Relaxed crystal structures

ZrMn6Ge5Sb (P-6m2), relaxed in r2SCAN:
{"group": "P-6m2", "cell": {"a": 5.161, "c": 8.334}, "sites": [["Zr", "1a", 0, 0, 0], ["Mn", "6n", 0.4981, 0.5019, 0.2435], ["Ge", "1c", "1/3", "2/3", 0], ["Ge", "1d", "1/3", "2/3", 0.5], ["Ge", "1e", "2/3", "1/3", 0], ["Ge", "2g", 0, 0, 0.3332], ["Sb", "1f", "2/3", "1/3", 0.5]]}

MnSb2 (Pnnm), relaxed in r2SCAN:
{"group": "Pnnm", "cell": {"a": 6.053, "b": 7.018, "c": 3.406}, "sites": [["Mn", "2a", 0, 0, 0], ["Sb", "4g", 0.1772, 0.3657, 0]]}

ZrMn3Sb8 (R-3), relaxed in r2SCAN:
{"group": "R-3", "cell": {"a": 9.571, "c": 11.721}, "sites": [["Zr", "3a", 0, 0, 0], ["Mn", "9e", 0.5, 0, 0], ["Sb", "6c", 0, 0, 0.3766], ["Sb", "18f", 0.2625, 0.9982, 0.8669]]}

Mn3Sb8 (C2/c), relaxed in r2SCAN:
{"group": "C2/c", "cell": {"a": 24.8, "b": 6.864, "c": 6.827, "beta": 93.47}, "sites": [["Mn", "4c", 0.25, 0.25, 0], ["Mn", "8f", 0.1208, 0.7478, 0.9835], ["Sb", "8f", 0.2199, 0.6208, 0.8685], ["Sb", "8f", 0.1487, 0.1195, 0.8598], ["Sb", "8f", 0.0909, 0.3679, 0.1059], ["Sb", "8f", 0.0126, 0.8014, 0.0459]]}

Mn3Ge2Sb8 (R-3), relaxed in r2SCAN:
{"group": "R-3", "cell": {"a": 9.575, "c": 12.783}, "sites": [["Ge", "6c", 0, 0, 0.0928], ["Mn", "9e", 0.5, 0, 0], ["Sb", "6c", 0, 0, 0.3853], ["Sb", "18f", 0.2685, 0.9989, 0.8547]]}

Mn7Ge2Sb16 (R-3), relaxed in r2SCAN:
{"group": "R-3", "cell": {"a": 9.472, "c": 24.305}, "sites": [["Ge", "6c", 0, 0, 0.0483], ["Mn", "3b", 0, 0, 0.5], ["Mn", "9e", 0.5, 0, 0], ["Mn", "9d", 0.5, 0, 0.5], ["Sb", "6c", 0, 0, 0.1915], ["Sb", "6c", 0, 0, 0.3108], ["Sb", "18f", 0.2693, 0.9944, 0.0723], ["Sb", "18f", 0.2525, 0.0038, 0.5624]]}
